Relaxed structures from a DFT study of gaseous SnCl2(OH); name: dichloro(hydroxo)tin

They can include metastable forms and fragments. An ion may have rearranged or come apart. Learned potentials proposed many of the starting structures.

The neutral form of SnCl2(OH) (2 Cl, 1 H, 1 O and 1 Sn atoms, doublet), relaxed in ωB97X-D3(BJ):
5
pbc="F F F"
Sn 0.12 -0.246 -0.736
Cl 1.27 -2.154 -0.106
Cl 1.507 1.605 -0.459
O -1.309 -0.059 0.587
H -1.588 0.854 0.715

The cation of SnCl2(OH) (2 Cl, 1 H, 1 O and 1 Sn atoms, charge +1, singlet), relaxed in ωB97X-D3(BJ):
5
pbc="F F F"
Sn 0.411 -0.147 -0.084
Cl 1.491 -2.063 0.135
Cl 1.367 1.676 -0.914
O -1.388 -0.148 0.474
H -1.882 0.682 0.389

The anion of SnCl2(OH) (2 Cl, 1 H, 1 O and 1 Sn atoms, charge -1, singlet), relaxed in ωB97X-D3(BJ):
5
pbc="F F F"
Sn 0.756 0.249 -0.844
Cl 1.109 -1.919 0.315
Cl 0.962 1.596 1.233
O -1.26 0.157 -0.792
H -1.567 -0.082 0.088
